Relaxed structures from a DFT study of a single H adatom on bare rutile TiO2(110)

They can include metastable forms and reference structures, such as a clean host or a free molecule. Learned potentials proposed many of the starting structures, and made any amorphous part.

A clean slab (H12O78Ti36), relaxed in r2SCAN+rVV10 with the first 54 atoms held:
126
Lattice="10.9719 0 0 3.3121 10.4601 0 0 0 25.6" pbc="T T F"
H 0.693 0.504 2
H 3.074 2.247 2
H 5.455 3.991 2
H 7.835 5.734 2
H 10.216 7.477 2
H 12.597 9.221 2
H 6.2 1.511 2.433
O 2.484 1.582 2.391
O 4.865 3.325 2.391
H 8.581 3.255 2.433
H 10.962 4.998 2.433
O 7.245 5.068 2.391
H 2.371 6.741 2.433
O 9.626 6.812 2.391
H 4.751 8.485 2.433
O 12.007 8.555 2.391
H 7.132 10.228 2.433
O 3.415 10.299 2.391
O 6.676 0.872 3.001
O 9.057 2.615 3.001
O 11.438 4.358 3.001
O 2.846 6.102 3.001
O 5.227 7.845 3.001
O 7.608 9.588 3.001
Ti 0 0 4.27
Ti 5.486 0 4.27
O 9.032 0.152 4.27
O 4.321 1.591 4.27
Ti 2.381 1.743 4.27
Ti 7.867 1.743 4.27
O 11.413 1.895 4.27
O 6.701 3.335 4.27
Ti 4.761 3.487 4.27
Ti 10.247 3.487 4.27
O 2.821 3.639 4.27
O 9.082 5.078 4.27
Ti 1.656 5.23 4.27
Ti 7.142 5.23 4.27
O 5.202 5.382 4.27
O 11.463 6.822 4.27
Ti 4.037 6.973 4.27
Ti 9.523 6.973 4.27
O 7.583 7.125 4.27
O 2.871 8.565 4.27
Ti 6.417 8.717 4.27
Ti 11.903 8.717 4.27
O 9.963 8.869 4.27
O 5.252 10.308 4.27
O 6.676 0.872 5.538
O 9.057 2.615 5.538
O 11.438 4.358 5.538
O 2.846 6.102 5.538
O 5.227 7.845 5.538
O 7.608 9.588 5.538
O 2.401 1.73 6.308
O 4.782 3.474 6.308
O 7.163 5.217 6.308
O 9.544 6.96 6.308
O 11.924 8.704 6.308
O 3.333 10.447 6.308
Ti 1.23 0.835 7.469
Ti 3.61 2.578 7.469
Ti 5.991 4.322 7.469
Ti 8.372 6.065 7.469
Ti 10.752 7.808 7.469
Ti 13.133 9.552 7.469
O 8.644 0.692 7.553
O 4.74 1.03 7.565
O 11.025 2.435 7.553
O 7.12 2.773 7.565
O 2.434 4.178 7.553
O 9.501 4.516 7.565
O 4.815 5.922 7.553
O 11.882 6.26 7.565
O 7.195 7.665 7.553
O 3.291 8.003 7.565
O 9.576 9.408 7.553
O 5.671 9.746 7.565
Ti 6.708 0.839 7.688
Ti 9.088 2.582 7.688
Ti 11.469 4.326 7.688
Ti 2.878 6.069 7.688
Ti 5.258 7.812 7.688
Ti 7.639 9.556 7.688
O 2.396 1.736 8.846
O 4.776 3.48 8.846
O 7.157 5.223 8.846
O 9.538 6.966 8.846
O 11.918 8.71 8.846
O 3.327 10.453 8.846
O 6.697 0.853 9.53
O 9.078 2.596 9.53
O 11.459 4.34 9.53
O 2.868 6.083 9.53
O 5.248 7.827 9.53
O 7.629 9.57 9.53
Ti 2.398 1.731 10.641
Ti 4.779 3.475 10.641
Ti 7.16 5.218 10.641
Ti 9.54 6.961 10.641
Ti 11.921 8.705 10.641
Ti 3.33 10.448 10.641
O 9.08 0.097 10.968
O 4.309 1.618 10.958
Ti 7.884 1.73 11.017
O 11.461 1.841 10.968
O 6.69 3.361 10.958
Ti 10.265 3.473 11.017
O 2.87 3.584 10.968
O 9.071 5.105 10.958
Ti 1.674 5.217 11.017
O 5.25 5.327 10.968
O 11.451 6.848 10.958
Ti 4.054 6.96 11.017
O 7.631 7.071 10.968
O 2.86 8.591 10.958
Ti 6.435 8.703 11.017
O 10.012 8.814 10.968
O 5.241 10.335 10.958
Ti 8.816 10.447 11.017
O 6.693 0.86 12.079
O 9.074 2.603 12.079
O 11.454 4.347 12.079
O 2.863 6.09 12.079
O 5.244 7.833 12.079
O 7.624 9.577 12.079

A clean slab (H12O78Ti36), relaxed in rev-vdW-DF2 with the first 54 atoms held:
126
Lattice="10.9719 0 0 3.3121 10.4601 0 0 0 25.6" pbc="T T F"
H 0.693 0.504 2
H 3.074 2.247 2
H 5.455 3.991 2
H 7.835 5.734 2
H 10.216 7.477 2
H 12.597 9.221 2
H 6.2 1.511 2.433
O 2.484 1.582 2.391
O 4.865 3.325 2.391
H 8.581 3.255 2.433
H 10.962 4.998 2.433
O 7.245 5.068 2.391
H 2.371 6.741 2.433
O 9.626 6.812 2.391
H 4.751 8.485 2.433
O 12.007 8.555 2.391
H 7.132 10.228 2.433
O 3.415 10.299 2.391
O 6.676 0.872 3.001
O 9.057 2.615 3.001
O 11.438 4.358 3.001
O 2.846 6.102 3.001
O 5.227 7.845 3.001
O 7.608 9.588 3.001
Ti 0 0 4.27
Ti 5.486 0 4.27
O 9.032 0.152 4.27
O 4.321 1.591 4.27
Ti 2.381 1.743 4.27
Ti 7.867 1.743 4.27
O 11.413 1.895 4.27
O 6.701 3.335 4.27
Ti 4.761 3.487 4.27
Ti 10.247 3.487 4.27
O 2.821 3.639 4.27
O 9.082 5.078 4.27
Ti 1.656 5.23 4.27
Ti 7.142 5.23 4.27
O 5.202 5.382 4.27
O 11.463 6.822 4.27
Ti 4.037 6.973 4.27
Ti 9.523 6.973 4.27
O 7.583 7.125 4.27
O 2.871 8.565 4.27
Ti 6.417 8.717 4.27
Ti 11.903 8.717 4.27
O 9.963 8.869 4.27
O 5.252 10.308 4.27
O 6.676 0.872 5.538
O 9.057 2.615 5.538
O 11.438 4.358 5.538
O 2.846 6.102 5.538
O 5.227 7.845 5.538
O 7.608 9.588 5.538
O 2.402 1.731 6.327
O 4.782 3.474 6.327
O 7.163 5.218 6.327
O 9.544 6.961 6.327
O 11.924 8.704 6.327
O 3.333 10.448 6.327
Ti 1.221 0.848 7.492
Ti 3.602 2.592 7.492
Ti 5.983 4.335 7.492
Ti 8.363 6.078 7.492
Ti 10.744 7.822 7.492
Ti 13.125 9.565 7.492
O 8.644 0.692 7.579
O 4.74 1.029 7.592
O 11.025 2.436 7.579
O 7.121 2.773 7.592
O 2.434 4.179 7.579
O 9.502 4.516 7.592
O 4.814 5.922 7.579
O 11.882 6.259 7.592
O 7.195 7.665 7.579
O 3.291 8.003 7.592
O 9.576 9.409 7.579
O 5.672 9.746 7.592
Ti 6.701 0.849 7.726
Ti 9.082 2.592 7.726
Ti 11.462 4.336 7.726
Ti 2.871 6.079 7.726
Ti 5.252 7.823 7.726
Ti 7.632 9.566 7.726
O 2.396 1.737 8.885
O 4.776 3.48 8.885
O 7.157 5.223 8.885
O 9.537 6.967 8.885
O 11.918 8.71 8.885
O 3.327 10.453 8.885
O 6.697 0.853 9.575
O 9.078 2.597 9.575
O 11.459 4.34 9.575
O 2.868 6.083 9.575
O 5.248 7.827 9.575
O 7.629 9.57 9.575
Ti 2.399 1.731 10.687
Ti 4.78 3.474 10.687
Ti 7.161 5.218 10.687
Ti 9.541 6.961 10.687
Ti 11.922 8.704 10.687
Ti 3.331 10.447 10.687
O 9.08 0.099 11.025
O 4.312 1.616 11.015
O 11.461 1.842 11.025
O 6.692 3.359 11.015
O 2.869 3.586 11.025
O 9.073 5.102 11.015
O 5.25 5.329 11.025
O 11.454 6.846 11.015
O 7.631 7.072 11.025
O 2.863 8.589 11.015
O 10.011 8.816 11.025
O 5.243 10.332 11.015
Ti 7.886 1.73 11.078
Ti 10.267 3.473 11.078
Ti 1.675 5.217 11.078
Ti 4.056 6.96 11.078
Ti 6.437 8.703 11.078
Ti 8.817 10.447 11.078
O 6.694 0.86 12.15
O 9.075 2.603 12.15
O 11.456 4.346 12.15
O 2.864 6.09 12.15
O 5.245 7.833 12.15
O 7.626 9.576 12.15

A clean slab (H12O78Ti36), relaxed in PBEsol with the first 54 atoms held:
126
Lattice="10.9719 0 0 3.3121 10.4601 0 0 0 25.6" pbc="T T F"
H 0.693 0.504 2
H 3.074 2.247 2
H 5.455 3.991 2
H 7.835 5.734 2
H 10.216 7.477 2
H 12.597 9.221 2
H 6.2 1.511 2.433
O 2.484 1.582 2.391
O 4.865 3.325 2.391
H 8.581 3.255 2.433
H 10.962 4.998 2.433
O 7.245 5.068 2.391
H 2.371 6.741 2.433
O 9.626 6.812 2.391
H 4.751 8.485 2.433
O 12.007 8.555 2.391
H 7.132 10.228 2.433
O 3.415 10.299 2.391
O 6.676 0.872 3.001
O 9.057 2.615 3.001
O 11.438 4.358 3.001
O 2.846 6.102 3.001
O 5.227 7.845 3.001
O 7.608 9.588 3.001
Ti 0 0 4.27
Ti 5.486 0 4.27
O 9.032 0.152 4.27
O 4.321 1.591 4.27
Ti 2.381 1.743 4.27
Ti 7.867 1.743 4.27
O 11.413 1.895 4.27
O 6.701 3.335 4.27
Ti 4.761 3.487 4.27
Ti 10.247 3.487 4.27
O 2.821 3.639 4.27
O 9.082 5.078 4.27
Ti 1.656 5.23 4.27
Ti 7.142 5.23 4.27
O 5.202 5.382 4.27
O 11.463 6.822 4.27
Ti 4.037 6.973 4.27
Ti 9.523 6.973 4.27
O 7.583 7.125 4.27
O 2.871 8.565 4.27
Ti 6.417 8.717 4.27
Ti 11.903 8.717 4.27
O 9.963 8.869 4.27
O 5.252 10.308 4.27
O 6.676 0.872 5.538
O 9.057 2.615 5.538
O 11.438 4.358 5.538
O 2.846 6.102 5.538
O 5.227 7.845 5.538
O 7.608 9.588 5.538
O 2.403 1.729 6.312
O 4.784 3.472 6.312
O 7.164 5.216 6.312
O 9.545 6.959 6.312
O 11.926 8.703 6.312
O 3.335 10.446 6.312
Ti 1.249 0.81 7.47
Ti 3.63 2.554 7.47
Ti 6.01 4.297 7.47
Ti 8.391 6.04 7.47
Ti 10.772 7.784 7.47
Ti 13.152 9.527 7.47
O 8.645 0.692 7.554
O 4.743 1.026 7.564
O 11.025 2.435 7.554
O 7.123 2.769 7.564
O 2.434 4.178 7.554
O 9.504 4.513 7.564
O 4.815 5.922 7.554
O 11.885 6.256 7.564
O 7.195 7.665 7.554
O 3.293 7.999 7.564
O 9.576 9.409 7.554
O 5.674 9.743 7.564
Ti 6.723 0.819 7.69
Ti 9.103 2.562 7.69
Ti 11.484 4.306 7.69
Ti 2.893 6.049 7.69
Ti 5.274 7.792 7.69
Ti 7.654 9.536 7.69
O 2.397 1.734 8.848
O 4.778 3.478 8.848
O 7.159 5.221 8.848
O 9.539 6.964 8.848
O 11.92 8.708 8.848
O 3.329 10.451 8.848
O 6.699 0.85 9.53
O 9.08 2.594 9.53
O 11.461 4.337 9.53
O 2.869 6.08 9.53
O 5.25 7.824 9.53
O 7.631 9.567 9.53
Ti 2.399 1.73 10.643
Ti 4.78 3.473 10.643
Ti 7.161 5.217 10.643
Ti 9.541 6.96 10.643
Ti 11.922 8.704 10.643
Ti 3.331 10.447 10.643
O 9.082 0.095 10.975
O 4.31 1.617 10.966
Ti 7.886 1.729 11.015
O 11.463 1.838 10.975
O 6.691 3.361 10.966
Ti 10.267 3.473 11.015
O 2.872 3.582 10.975
O 9.072 5.104 10.966
Ti 1.675 5.216 11.015
O 5.252 5.325 10.975
O 11.452 6.847 10.966
Ti 4.056 6.959 11.015
O 7.633 7.069 10.975
O 2.861 8.591 10.966
Ti 6.437 8.703 11.015
O 10.014 8.812 10.975
O 5.242 10.334 10.966
Ti 8.817 10.446 11.015
O 6.695 0.858 12.075
O 9.075 2.602 12.075
O 11.456 4.345 12.075
O 2.865 6.088 12.075
O 5.245 7.832 12.075
O 7.626 9.575 12.075
